Relaxed structures from a DFT study of interstitial O at the Σ5 (310)[001] symmetric tilt grain boundary in L12 Al3Sc

They can include metastable forms and reference structures, such as a clean host or a free molecule. Learned potentials proposed many of the starting structures, and made any amorphous part.

A periodic cell (Al132OSc44), relaxed in r2SCAN with the first 24 atoms held:
177
Lattice="8.1732 0 0 4.0866 12.923 0 0 0 29.1493" pbc="T T T"
Al 3.065 8.679 0.652
Al 7.152 8.679 0.652
Al 3.065 2.18 0.864
Al 7.152 2.18 0.864
Al 1.022 0.281 1.239
Al 5.108 0.281 1.239
Al 5.108 6.674 1.205
Al 9.195 6.674 1.205
Al 3.065 4.714 1.862
Al 7.152 4.714 1.862
Sc 7.152 11.267 1.947
Sc 11.238 11.267 1.947
Al 3.065 8.885 27.265
Al 7.152 8.885 27.265
Al 3.065 2.257 27.366
Al 7.152 2.257 27.366
Sc 5.108 10.694 28.375
Sc 9.195 10.694 28.375
Al 7.152 12.734 28.604
Al 11.238 12.734 28.604
Sc 5.108 3.984 28.725
Sc 9.195 3.984 28.725
Al 3.065 6.12 28.768
Al 7.152 6.12 28.768
Al 5.108 9.313 2.431
Al 9.195 9.313 2.432
Al 1.022 2.92 2.503
Al 5.109 2.92 2.503
Sc 3.065 7.359 3.216
Sc 7.152 7.36 3.216
Al 3.066 0.923 3.254
Al 7.153 0.923 3.254
Al 5.109 5.432 3.85
Al 5.108 11.911 3.85
Al 9.194 11.91 3.85
Al 9.194 5.432 3.85
Sc 3.066 3.521 4.536
Sc 7.153 3.521 4.536
Al 7.151 9.952 4.489
Al 11.237 9.952 4.488
Al 5.108 8.019 5.146
Al 9.194 8.019 5.146
Al 1.023 1.568 5.151
Al 5.108 1.568 5.151
Al 3.064 6.085 5.812
Al 7.151 6.085 5.812
Sc 7.151 12.547 5.786
Sc 11.237 12.549 5.786
Al 5.108 10.602 6.435
Al 9.194 10.601 6.435
Al 5.108 4.155 6.467
Al 9.195 4.156 6.468
Al 3.064 2.207 7.108
Al 7.151 2.208 7.105
Sc 3.064 8.661 7.105
Sc 7.151 8.66 7.106
Al 1.022 0.273 7.73
Al 5.105 0.273 7.73
Al 5.107 6.726 7.742
Al 9.193 6.725 7.742
Sc 3.063 4.79 8.417
Sc 7.15 4.788 8.418
Al 7.15 11.248 8.371
Al 11.237 11.25 8.365
Al 5.107 9.296 9.042
Al 9.193 9.296 9.042
Al 1.022 2.851 9.061
Al 5.104 2.851 9.062
Sc 3.063 0.896 9.678
Sc 7.15 0.902 9.662
Al 3.064 7.362 9.738
Al 7.15 7.362 9.739
Al 5.104 11.903 10.3
Al 9.196 11.904 10.3
Al 5.106 5.47 10.36
Al 9.193 5.47 10.36
Sc 7.15 9.958 10.917
Sc 11.237 9.958 10.902
Al 3.063 3.447 11.009
Al 7.15 3.446 11.011
Al 1.02 1.523 11.643
Al 5.11 1.524 11.642
Al 5.104 8.066 11.767
Al 9.195 8.065 11.766
Al 7.151 12.476 12.33
Al 11.237 12.493 12.285
Sc 3.064 6.025 12.361
Sc 7.15 6.03 12.364
Al 5.109 4.045 12.689
Al 9.192 4.045 12.688
Al 5.082 10.666 12.784
Al 9.219 10.667 12.784
Sc 3.064 2.229 13.782
Sc 7.151 2.232 13.795
Al 0.989 0.2 14.024
Al 5.14 0.2 14.024
Sc 7.15 8.926 14.133
Al 5.107 6.784 14.19
Al 9.197 6.786 14.189
Sc 3.066 8.941 14.165
Al 5.115 4.23 15.229
Al 9.193 4.232 15.228
Al 5.122 10.748 15.432
Al 9.182 10.749 15.432
O 7.154 10.839 15.527
Al 7.151 12.765 15.737
Al 3.066 6.247 15.775
Al 7.152 6.269 15.793
Al 11.24 12.634 15.844
Al 5.104 8.196 16.444
Al 9.202 8.196 16.445
Sc 1.023 1.648 16.522
Sc 5.109 1.646 16.522
Al 3.066 3.597 17.008
Al 7.153 3.604 17.003
Al 11.238 10.031 17.081
Al 7.151 9.918 17.206
Sc 5.104 5.555 17.792
Sc 9.202 5.556 17.792
Al 5.069 12.007 17.847
Al 9.235 12.007 17.847
Al 3.065 1 18.426
Al 7.152 1.022 18.434
Al 3.067 7.501 18.404
Al 7.153 7.457 18.449
Al 1.031 2.969 19.067
Al 5.103 2.967 19.068
Sc 5.111 9.402 19.108
Sc 9.192 9.401 19.107
Al 3.066 4.904 19.726
Al 7.153 4.894 19.725
Al 7.151 11.358 19.723
Al 11.238 11.354 19.732
Sc 1.021 0.38 20.377
Sc 5.111 0.38 20.377
Al 5.11 6.835 20.391
Al 9.195 6.835 20.391
Al 3.065 2.324 21.012
Al 7.152 2.323 21.015
Al 3.066 8.772 21.042
Al 7.152 8.768 21.051
Sc 5.108 4.263 21.685
Sc 9.197 4.263 21.685
Al 5.114 10.713 21.686
Al 9.19 10.713 21.685
Al 3.066 6.2 22.32
Al 7.153 6.199 22.319
Al 7.152 12.651 22.312
Al 11.24 12.651 22.312
Al 1.02 1.677 22.948
Al 5.11 1.677 22.948
Sc 5.108 8.135 23
Sc 9.197 8.134 22.998
Al 3.065 3.627 23.621
Al 7.153 3.629 23.622
Al 7.153 10.073 23.646
Al 11.24 10.075 23.643
Sc 5.109 12.027 24.25
Sc 9.196 12.027 24.25
Al 5.109 5.562 24.319
Al 9.195 5.562 24.319
Al 3.066 1.022 24.881
Al 7.153 1.022 24.882
Al 3.067 7.457 24.941
Al 7.153 7.456 24.939
Sc 1.022 2.964 25.488
Sc 5.108 2.964 25.488
Al 5.108 9.483 25.591
Al 9.196 9.483 25.591
Al 7.151 11.4 26.227
Al 11.238 11.4 26.227
Al 3.065 4.86 26.34
Al 7.152 4.86 26.34
Al 1.022 0.445 26.897
Al 5.107 0.445 26.897
Sc 5.109 6.899 26.942
Sc 9.195 6.899 26.942

A periodic cell (Al132OSc44), relaxed in r2SCAN with the first 24 atoms held:
177
Lattice="8.1732 0 0 4.0866 12.923 0 0 0 29.1493" pbc="T T T"
Al 3.065 8.679 0.652
Al 7.152 8.679 0.652
Al 3.065 2.18 0.864
Al 7.152 2.18 0.864
Al 1.022 0.281 1.239
Al 5.108 0.281 1.239
Al 5.108 6.674 1.205
Al 9.195 6.674 1.205
Al 3.065 4.714 1.862
Al 7.152 4.714 1.862
Sc 7.152 11.267 1.947
Sc 11.238 11.267 1.947
Al 3.065 8.885 27.265
Al 7.152 8.885 27.265
Al 3.065 2.257 27.366
Al 7.152 2.257 27.366
Sc 5.108 10.694 28.375
Sc 9.195 10.694 28.375
Al 7.152 12.734 28.604
Al 11.238 12.734 28.604
Sc 5.108 3.984 28.725
Sc 9.195 3.984 28.725
Al 3.065 6.12 28.768
Al 7.152 6.12 28.768
Al 5.108 9.311 2.429
Al 9.195 9.31 2.429
Al 1.022 2.917 2.502
Al 5.109 2.917 2.502
Sc 3.065 7.354 3.214
Sc 7.152 7.355 3.214
Al 3.065 0.919 3.255
Al 7.152 0.919 3.253
Al 5.107 5.425 3.847
Al 9.194 5.425 3.847
Al 5.109 11.907 3.848
Al 9.193 11.906 3.848
Sc 3.065 3.513 4.534
Sc 7.152 3.513 4.536
Al 7.151 9.947 4.482
Al 11.237 9.945 4.484
Al 5.107 8.01 5.139
Al 9.195 8.011 5.138
Al 1.022 1.56 5.152
Al 5.108 1.561 5.152
Al 3.064 6.074 5.809
Al 7.15 6.073 5.811
Sc 7.15 12.539 5.79
Sc 11.237 12.54 5.782
Al 5.107 10.59 6.426
Al 9.194 10.59 6.426
Al 5.109 4.142 6.467
Al 9.193 4.142 6.467
Al 3.063 2.196 7.106
Al 7.15 2.194 7.111
Sc 3.063 8.647 7.098
Sc 7.15 8.648 7.086
Al 1.016 0.259 7.732
Al 5.11 0.26 7.731
Al 5.109 6.713 7.735
Al 9.191 6.713 7.735
Al 11.236 11.237 8.345
Sc 3.062 4.771 8.413
Sc 7.149 4.777 8.422
Al 7.15 11.23 8.368
Al 5.121 9.278 9.014
Al 9.178 9.279 9.014
Al 1.015 2.835 9.066
Al 5.108 2.836 9.066
Sc 3.062 0.887 9.667
Sc 7.149 0.873 9.683
Al 3.063 7.337 9.716
Al 7.149 7.358 9.739
Al 5.107 11.893 10.303
Al 9.19 11.895 10.303
Al 5.103 5.455 10.356
Al 9.194 5.454 10.357
Sc 11.236 9.919 10.856
Sc 7.15 9.965 10.939
Al 3.062 3.441 11.01
Al 7.148 3.428 11.017
Al 1.026 1.516 11.656
Al 5.099 1.515 11.656
Al 5.14 8.025 11.731
Al 9.16 8.025 11.73
Al 7.15 12.536 12.3
Al 11.236 12.536 12.336
Sc 3.063 6.041 12.36
Sc 7.149 5.994 12.373
Al 5.096 4.035 12.688
Al 9.202 4.035 12.688
Al 5.138 10.707 12.835
Al 9.163 10.705 12.836
O 11.23 10.651 12.872
Sc 3.062 2.228 13.797
Sc 7.148 2.251 13.815
Al 1.022 0.201 14.047
Al 5.103 0.201 14.047
Al 5.107 6.81 14.188
Al 9.194 6.809 14.188
Sc 7.15 8.934 14.159
Sc 3.063 8.953 14.171
Al 5.119 4.26 15.226
Al 9.187 4.259 15.227
Al 5.13 10.761 15.486
Al 9.166 10.761 15.486
Al 3.065 6.248 15.78
Al 7.151 6.254 15.79
Al 7.151 12.677 15.841
Al 11.238 12.673 15.851
Al 5.108 8.207 16.444
Al 9.194 8.208 16.445
Sc 1.025 1.685 16.534
Sc 5.105 1.686 16.534
Al 3.065 3.63 17.009
Al 7.152 3.628 17.022
Al 7.15 10.003 17.095
Al 11.236 10.024 17.079
Sc 5.107 5.573 17.799
Sc 9.197 5.573 17.799
Al 5.105 12.032 17.849
Al 9.197 12.032 17.848
Al 3.065 1.035 18.441
Al 7.152 1.036 18.436
Al 3.065 7.504 18.432
Al 7.152 7.499 18.438
Al 1.024 2.989 19.076
Al 5.109 2.989 19.076
Sc 5.106 9.42 19.113
Sc 9.195 9.42 19.113
Al 3.064 4.922 19.732
Al 7.151 4.92 19.733
Al 7.15 11.373 19.737
Al 11.237 11.372 19.736
Sc 1.023 0.393 20.375
Sc 5.109 0.393 20.375
Al 5.109 6.852 20.395
Al 9.195 6.852 20.395
Al 3.064 2.337 21.022
Al 7.151 2.337 21.022
Al 3.065 8.783 21.049
Al 7.151 8.782 21.049
Sc 5.108 4.277 21.69
Sc 9.196 4.277 21.691
Al 5.108 10.727 21.689
Al 9.195 10.727 21.689
Al 3.065 6.212 22.323
Al 7.152 6.212 22.322
Al 7.152 12.662 22.316
Al 11.239 12.662 22.315
Al 1.022 1.687 22.952
Al 5.108 1.687 22.952
Sc 5.109 8.146 23
Sc 9.195 8.146 23.001
Al 3.066 3.637 23.625
Al 7.152 3.637 23.624
Al 7.152 10.083 23.645
Al 11.239 10.083 23.646
Al 5.109 5.571 24.321
Al 9.194 5.57 24.322
Sc 5.109 12.035 24.254
Sc 9.195 12.035 24.254
Al 3.066 1.028 24.882
Al 7.152 1.029 24.881
Al 3.066 7.463 24.941
Al 7.153 7.463 24.941
Sc 1.022 2.97 25.491
Sc 5.109 2.97 25.491
Al 5.108 9.488 25.593
Al 9.195 9.488 25.593
Al 7.151 11.404 26.229
Al 11.238 11.404 26.229
Al 3.066 4.863 26.343
Al 7.152 4.864 26.342
Al 1.022 0.448 26.899
Al 5.108 0.448 26.899
Sc 5.108 6.901 26.944
Sc 9.194 6.901 26.944

A periodic cell (Al132OSc44), relaxed in r2SCAN with the first 24 atoms held:
177
Lattice="8.1732 0 0 4.0866 12.923 0 0 0 29.1493" pbc="T T T"
Al 3.065 8.679 0.652
Al 7.152 8.679 0.652
Al 3.065 2.18 0.864
Al 7.152 2.18 0.864
Al 1.022 0.281 1.239
Al 5.108 0.281 1.239
Al 5.108 6.674 1.205
Al 9.195 6.674 1.205
Al 3.065 4.714 1.862
Al 7.152 4.714 1.862
Sc 7.152 11.267 1.947
Sc 11.238 11.267 1.947
Al 3.065 8.885 27.265
Al 7.152 8.885 27.265
Al 3.065 2.257 27.366
Al 7.152 2.257 27.366
Sc 5.108 10.694 28.375
Sc 9.195 10.694 28.375
Al 7.152 12.734 28.604
Al 11.238 12.734 28.604
Sc 5.108 3.984 28.725
Sc 9.195 3.984 28.725
Al 3.065 6.12 28.768
Al 7.152 6.12 28.768
Al 5.109 9.311 2.429
Al 9.195 9.311 2.429
Al 1.023 2.916 2.501
Al 5.109 2.918 2.5
Sc 3.066 7.355 3.213
Sc 7.153 7.355 3.213
Al 3.067 0.918 3.252
Al 7.153 0.918 3.252
Al 5.109 5.426 3.847
Al 9.196 5.425 3.846
Al 5.108 11.905 3.847
Al 9.195 11.905 3.847
Sc 3.067 3.512 4.532
Sc 7.154 3.513 4.532
Al 7.152 9.945 4.483
Al 11.24 9.945 4.484
Al 1.023 1.559 5.148
Al 5.11 1.56 5.148
Al 5.11 8.01 5.14
Al 9.197 8.009 5.141
Al 3.067 6.075 5.806
Al 7.153 6.075 5.806
Sc 7.153 12.538 5.783
Sc 11.239 12.538 5.782
Al 5.11 10.591 6.428
Al 9.197 10.592 6.429
Al 5.11 4.143 6.462
Al 9.197 4.143 6.462
Al 3.065 2.195 7.103
Al 7.154 2.194 7.102
Sc 3.067 8.649 7.098
Sc 7.154 8.649 7.095
Al 1.023 0.258 7.726
Al 5.109 0.26 7.725
Al 5.111 6.711 7.732
Al 9.197 6.712 7.733
Sc 3.066 4.774 8.411
Sc 7.153 4.772 8.408
Al 7.152 11.236 8.359
Al 11.241 11.236 8.362
Al 5.112 9.281 9.033
Al 9.198 9.28 9.03
Al 1.022 2.834 9.059
Al 5.108 2.834 9.057
Sc 3.063 0.882 9.667
Sc 7.153 0.882 9.665
Al 3.069 7.345 9.726
Al 7.154 7.345 9.722
Al 9.197 5.447 10.346
Al 5.112 5.45 10.345
Al 5.109 11.887 10.299
Al 9.198 11.89 10.294
Sc 7.159 9.946 10.889
Sc 11.242 9.94 10.901
Al 3.066 3.424 11.005
Al 7.154 3.423 11.002
Al 1.02 1.504 11.645
Al 5.109 1.504 11.642
Al 5.122 8.04 11.744
Al 9.191 8.032 11.73
Sc 3.071 6.003 12.347
Sc 7.158 5.997 12.337
Al 7.148 12.469 12.308
Al 11.24 12.468 12.311
Al 5.111 4.021 12.677
Al 9.196 4.022 12.684
Al 5.132 10.623 12.787
Al 9.202 10.665 12.778
Sc 3.056 2.215 13.793
Sc 7.152 2.225 13.793
Al 0.996 0.166 14.039
Al 5.11 0.193 14.028
Sc 3.021 8.841 14.062
Sc 7.221 8.904 14.115
Al 9.19 6.74 14.193
Al 5.144 6.768 14.175
Al 5.12 4.217 15.218
Al 9.182 4.206 15.232
Al 5.161 10.763 15.398
Al 9.164 10.779 15.435
Al 3.072 6.141 15.738
Al 7.158 6.217 15.78
O 3.943 9.44 15.839
Al 7.161 12.679 15.836
Al 11.211 12.675 15.841
Al 5.193 8.166 16.439
Al 9.092 8.199 16.447
Sc 1.024 1.662 16.535
Sc 5.098 1.673 16.531
Al 3.064 3.606 17.009
Al 7.145 3.607 17.027
Al 7.119 10.022 17.086
Al 11.156 10.149 17.227
Sc 5.097 5.58 17.778
Sc 9.192 5.556 17.789
Al 5.084 11.996 17.838
Al 9.164 12.032 17.853
Al 3.058 1.034 18.445
Al 7.142 1.02 18.432
Al 3.065 7.516 18.419
Al 7.147 7.49 18.447
Al 1.017 2.98 19.071
Al 5.104 2.986 19.069
Sc 9.174 9.416 19.116
Sc 5.113 9.411 19.17
Al 3.063 4.92 19.719
Al 7.144 4.918 19.722
Al 7.144 11.372 19.749
Al 11.226 11.372 19.769
Sc 1.018 0.389 20.374
Sc 5.096 0.399 20.388
Al 5.099 6.842 20.399
Al 9.196 6.85 20.387
Al 3.059 2.338 21.021
Al 7.146 2.335 21.018
Al 3.055 8.774 21.059
Al 7.152 8.777 21.058
Sc 5.106 4.275 21.687
Sc 9.193 4.278 21.681
Al 5.106 10.728 21.706
Al 9.191 10.727 21.695
Al 3.063 6.209 22.324
Al 7.149 6.208 22.323
Al 7.148 12.664 22.322
Al 11.235 12.668 22.322
Al 1.019 1.688 22.952
Al 5.103 1.689 22.954
Sc 5.107 8.143 23.002
Sc 9.192 8.142 23.002
Al 3.063 3.637 23.622
Al 7.15 3.637 23.622
Al 11.236 10.082 23.649
Al 7.151 10.082 23.657
Al 5.107 5.569 24.323
Al 9.192 5.569 24.318
Sc 5.106 12.036 24.259
Sc 9.194 12.037 24.258
Al 3.064 1.03 24.883
Al 7.151 1.031 24.883
Al 3.065 7.462 24.942
Al 7.151 7.46 24.943
Sc 1.021 2.971 25.49
Sc 5.107 2.97 25.491
Al 5.107 9.487 25.595
Al 9.194 9.487 25.594
Al 7.15 11.404 26.231
Al 11.236 11.404 26.23
Al 3.065 4.864 26.342
Al 7.151 4.864 26.343
Al 1.022 0.449 26.9
Al 5.108 0.449 26.901
Sc 5.107 6.901 26.945
Sc 9.194 6.901 26.943

A slab (Al132OSc44), relaxed in r2SCAN with the first 24 atoms held:
177
Lattice="8.1732 0 0 4.0866 12.923 0 0 0 42.1" pbc="T T F"
Al 3.065 2.261 19.645
Al 7.152 2.261 19.645
Al 3.065 8.894 19.55
Al 7.152 8.894 19.55
Sc 5.108 10.706 20.662
Sc 9.195 10.706 20.662
Al 7.152 12.741 20.888
Al 11.238 12.741 20.888
Sc 5.108 3.992 20.997
Sc 9.195 3.992 20.997
Al 3.065 6.126 21.046
Al 7.152 6.126 21.046
Al 3.065 8.679 22.084
Al 7.152 8.679 22.084
Al 3.065 2.187 22.296
Al 7.152 2.187 22.296
Al 5.108 6.667 22.637
Al 9.195 6.667 22.637
Al 1.022 0.276 22.675
Al 5.108 0.276 22.675
Al 3.065 4.716 23.289
Al 7.152 4.716 23.289
Sc 7.152 11.261 23.374
Sc 11.238 11.261 23.374
O 9.196 10.079 6.096
Al 5.108 6.788 6.426
Al 9.195 6.626 6.551
Sc 7.493 9.019 6.571
Sc 10.899 9.017 6.574
Al 9.198 11.281 7.427
Al 9.192 4.237 7.49
Al 5.106 4.314 7.462
Al 5.111 10.682 7.55
Al 7.055 12.52 8.111
Al 11.34 12.52 8.112
Al 3.099 6.294 8.169
Al 7.12 6.295 8.17
Sc 5.111 1.579 8.56
Sc 1.025 1.674 8.675
Al 5.104 8.226 8.749
Al 9.192 8.209 8.831
Al 3.086 3.635 9.286
Al 7.128 3.635 9.286
Al 7.221 10.052 9.362
Al 11.173 10.052 9.362
Al 5.11 11.974 10.041
Sc 5.109 5.62 10.139
Sc 9.196 5.598 10.126
Al 9.197 11.978 10.097
Al 3.086 1.019 10.62
Al 7.132 1.019 10.618
Al 3.065 7.517 10.749
Al 7.155 7.516 10.749
Al 1.025 2.972 11.305
Al 5.111 2.961 11.282
Sc 5.11 9.424 11.422
Sc 9.196 9.42 11.482
Al 3.068 4.888 12.01
Al 7.151 4.887 12.009
Al 7.155 11.371 12
Al 11.237 11.372 12
Sc 1.023 0.383 12.588
Sc 5.109 0.386 12.628
Al 5.11 6.842 12.703
Al 9.197 6.834 12.705
Al 3.066 2.326 13.263
Al 7.153 2.326 13.264
Al 3.072 8.786 13.355
Al 7.144 8.787 13.355
Sc 5.109 4.255 13.969
Sc 9.196 4.253 13.964
Al 5.11 10.735 13.963
Al 9.196 10.738 13.985
Al 3.067 6.197 14.621
Al 7.153 6.197 14.621
Al 7.15 12.666 14.574
Al 11.242 12.667 14.573
Al 1.023 1.68 15.212
Al 5.109 1.68 15.215
Sc 5.109 8.145 15.289
Sc 9.196 8.146 15.287
Al 3.065 3.63 15.899
Al 7.154 3.63 15.899
Al 7.152 10.088 15.928
Al 11.24 10.088 15.927
Sc 5.109 12.039 16.528
Sc 9.196 12.041 16.535
Al 5.11 5.566 16.608
Al 9.195 5.566 16.605
Al 3.063 1.031 17.153
Al 7.153 1.031 17.153
Al 3.065 7.461 17.226
Al 7.152 7.461 17.226
Sc 1.022 2.966 17.765
Sc 5.109 2.964 17.762
Al 5.109 9.494 17.876
Al 9.196 9.493 17.877
Al 7.152 11.412 18.508
Al 11.24 11.412 18.507
Al 3.066 4.865 18.621
Al 7.152 4.865 18.621
Al 1.022 0.453 19.177
Al 5.109 0.453 19.179
Sc 5.109 6.91 19.225
Sc 9.195 6.908 19.226
Al 1.021 2.923 23.929
Al 5.107 2.923 23.929
Al 5.109 9.308 23.864
Al 9.196 9.308 23.864
Sc 3.065 7.354 24.644
Sc 7.151 7.354 24.644
Al 3.065 0.916 24.686
Al 7.151 0.916 24.686
Al 5.108 5.429 25.287
Al 9.194 5.429 25.287
Al 5.109 11.904 25.281
Al 9.196 11.904 25.281
Al 7.152 9.945 25.919
Al 11.239 9.946 25.919
Sc 3.063 3.516 25.958
Sc 7.15 3.516 25.958
Al 1.021 1.565 26.587
Al 5.107 1.565 26.587
Al 5.108 8.012 26.576
Al 9.195 8.012 26.576
Al 3.063 6.079 27.248
Al 7.15 6.079 27.248
Sc 7.152 12.541 27.221
Sc 11.239 12.541 27.221
Al 5.107 4.146 27.904
Al 9.194 4.146 27.904
Al 5.108 10.597 27.869
Al 9.194 10.597 27.869
Al 3.064 2.208 28.544
Al 7.15 2.208 28.544
Sc 3.065 8.655 28.533
Sc 7.152 8.655 28.533
Al 1.022 0.277 29.17
Al 5.109 0.277 29.169
Al 5.108 6.727 29.181
Al 9.194 6.727 29.18
Al 7.152 11.25 29.813
Al 11.239 11.25 29.813
Sc 3.064 4.791 29.867
Sc 7.151 4.791 29.867
Al 1.022 2.849 30.499
Al 5.109 2.849 30.499
Al 5.108 9.301 30.47
Al 9.195 9.301 30.47
Sc 3.065 0.907 31.115
Sc 7.152 0.907 31.115
Al 3.065 7.376 31.181
Al 7.151 7.376 31.182
Al 5.109 11.906 31.744
Al 9.195 11.906 31.744
Al 5.108 5.422 31.834
Al 9.195 5.422 31.834
Sc 7.152 9.973 32.37
Sc 11.239 9.973 32.37
Al 3.064 3.471 32.478
Al 7.151 3.471 32.478
Al 1.022 1.52 33.118
Al 5.108 1.52 33.117
Al 5.107 8.034 33.09
Al 9.194 8.034 33.09
Sc 3.064 6.075 33.779
Sc 7.151 6.075 33.779
Al 7.152 12.476 33.857
Al 11.238 12.476 33.857
Al 5.108 4.102 34.297
Al 9.195 4.102 34.297
Al 5.11 10.725 34.255
Al 9.197 10.725 34.255
Sc 3.064 2.188 35.085
Sc 7.151 2.188 35.085
Al 1.02 0.212 35.593
Al 5.106 0.212 35.593

A slab (Al132OSc44), relaxed in r2SCAN with the first 24 atoms held:
177
Lattice="8.1732 0 0 4.0866 12.923 0 0 0 42.1" pbc="T T F"
Al 3.065 2.261 19.645
Al 7.152 2.261 19.645
Al 3.065 8.894 19.55
Al 7.152 8.894 19.55
Sc 5.108 10.706 20.662
Sc 9.195 10.706 20.662
Al 7.152 12.741 20.888
Al 11.238 12.741 20.888
Sc 5.108 3.992 20.997
Sc 9.195 3.992 20.997
Al 3.065 6.126 21.046
Al 7.152 6.126 21.046
Al 3.065 8.679 22.084
Al 7.152 8.679 22.084
Al 3.065 2.187 22.296
Al 7.152 2.187 22.296
Al 5.108 6.667 22.637
Al 9.195 6.667 22.637
Al 1.022 0.276 22.675
Al 5.108 0.276 22.675
Al 3.065 4.716 23.289
Al 7.152 4.716 23.289
Sc 7.152 11.261 23.374
Sc 11.238 11.261 23.374
Al 5.108 6.75 6.495
Al 9.195 6.75 6.495
Sc 3.064 8.952 6.646
Sc 7.151 8.952 6.646
Al 5.105 4.301 7.476
Al 9.191 4.301 7.476
Al 5.11 10.807 7.561
Al 9.197 10.806 7.561
Al 7.153 12.478 8.048
Al 11.239 12.478 8.048
Al 3.066 6.316 8.169
Al 7.153 6.316 8.169
Sc 1.024 1.638 8.607
Sc 5.111 1.638 8.607
Al 5.105 8.257 8.775
Al 9.192 8.257 8.775
Al 3.063 3.64 9.278
Al 7.15 3.64 9.278
Al 7.153 10.037 9.412
Al 11.24 10.037 9.412
Al 5.109 11.981 10.047
Al 9.196 11.981 10.047
Sc 5.109 5.612 10.134
Sc 9.195 5.612 10.135
Al 3.066 1.012 10.6
Al 7.152 1.012 10.6
Al 3.066 7.519 10.752
Al 7.153 7.519 10.752
Al 1.024 2.969 11.285
Al 5.111 2.969 11.285
Sc 5.109 9.42 11.467
Sc 9.196 9.42 11.467
Al 3.066 4.885 12.008
Al 7.153 4.885 12.008
Al 7.153 11.374 11.992
Al 11.239 11.374 11.992
Sc 1.023 0.382 12.596
Sc 5.109 0.382 12.596
Al 5.11 6.838 12.707
Al 9.196 6.838 12.707
Al 3.066 2.325 13.254
Al 7.153 2.325 13.254
Al 3.065 8.787 13.364
Al 7.151 8.787 13.364
Sc 5.109 4.253 13.965
Sc 9.196 4.253 13.965
Al 5.11 10.739 13.974
Al 9.197 10.739 13.974
Al 3.066 6.197 14.622
Al 7.153 6.197 14.622
Al 7.153 12.67 14.571
Al 11.24 12.67 14.571
Al 1.022 1.68 15.209
Al 5.109 1.68 15.209
Sc 5.109 8.145 15.291
Sc 9.196 8.145 15.291
Al 3.066 3.628 15.897
Al 7.153 3.628 15.897
Al 7.153 10.089 15.929
Al 11.239 10.089 15.929
Sc 5.109 12.041 16.53
Sc 9.196 12.041 16.53
Al 5.109 5.565 16.607
Al 9.196 5.565 16.607
Al 3.065 1.032 17.149
Al 7.152 1.032 17.149
Al 3.065 7.459 17.228
Al 7.152 7.459 17.228
Sc 1.022 2.965 17.763
Sc 5.109 2.965 17.763
Al 5.109 9.494 17.878
Al 9.196 9.494 17.878
Al 7.153 11.413 18.507
Al 11.239 11.413 18.507
Al 3.066 4.865 18.62
Al 7.152 4.865 18.621
Al 1.022 0.453 19.177
Al 5.109 0.453 19.176
Sc 5.109 6.909 19.226
Sc 9.195 6.909 19.226
Al 1.021 2.924 23.928
Al 5.107 2.923 23.928
Al 5.109 9.308 23.865
Al 9.196 9.308 23.864
Sc 3.064 7.354 24.645
Sc 7.152 7.354 24.644
Al 3.065 0.915 24.685
Al 7.15 0.914 24.685
Al 5.108 5.431 25.288
Al 9.194 5.43 25.287
Al 5.109 11.902 25.282
Al 9.196 11.903 25.281
Al 7.151 9.944 25.922
Al 11.24 9.944 25.922
Sc 3.063 3.517 25.954
Sc 7.15 3.517 25.954
Al 1.021 1.565 26.583
Al 5.107 1.564 26.585
Al 5.109 8.012 26.578
Al 9.195 8.01 26.58
Al 3.062 6.079 27.248
Al 7.153 6.079 27.248
Sc 7.151 12.539 27.222
Sc 11.239 12.539 27.222
Al 5.107 4.147 27.898
Al 9.194 4.147 27.9
Al 5.108 10.593 27.873
Al 9.194 10.595 27.872
Al 3.065 2.21 28.535
Al 7.149 2.209 28.535
Sc 3.063 8.652 28.541
Sc 7.153 8.652 28.541
Al 1.022 0.273 29.165
Al 5.109 0.273 29.159
Al 5.108 6.724 29.176
Al 9.195 6.722 29.189
Al 7.152 11.244 29.818
Al 11.239 11.244 29.818
Sc 3.058 4.786 29.866
Sc 7.158 4.786 29.866
Al 1.023 2.845 30.503
Al 5.109 2.85 30.488
Al 5.108 9.293 30.48
Al 9.194 9.301 30.486
Sc 3.061 0.902 31.081
Sc 7.156 0.903 31.08
Al 3.068 7.367 31.188
Al 7.148 7.367 31.188
Al 5.109 11.917 31.742
Al 5.108 5.426 31.809
Al 9.195 11.903 31.781
Al 9.195 5.382 31.854
Sc 7.135 9.97 32.386
Sc 11.255 9.971 32.385
Al 3.033 3.445 32.501
Al 7.183 3.445 32.501
Al 5.109 1.519 33.01
Al 5.107 8.023 33.108
Al 9.193 8.005 33.072
Al 1.022 1.529 33.177
Sc 3.047 6.061 33.784
Sc 7.168 6.061 33.784
Al 7.115 12.504 33.815
Al 11.275 12.504 33.813
Al 5.108 4.163 34.186
Al 9.197 10.554 34.325
Al 5.11 10.753 34.282
Al 9.195 4.038 34.394
Sc 3.404 2.149 35.257
Sc 6.815 2.149 35.254
Al 9.196 12.84 35.477
Al 1.02 0.293 35.636
O 5.109 1.503 36.289
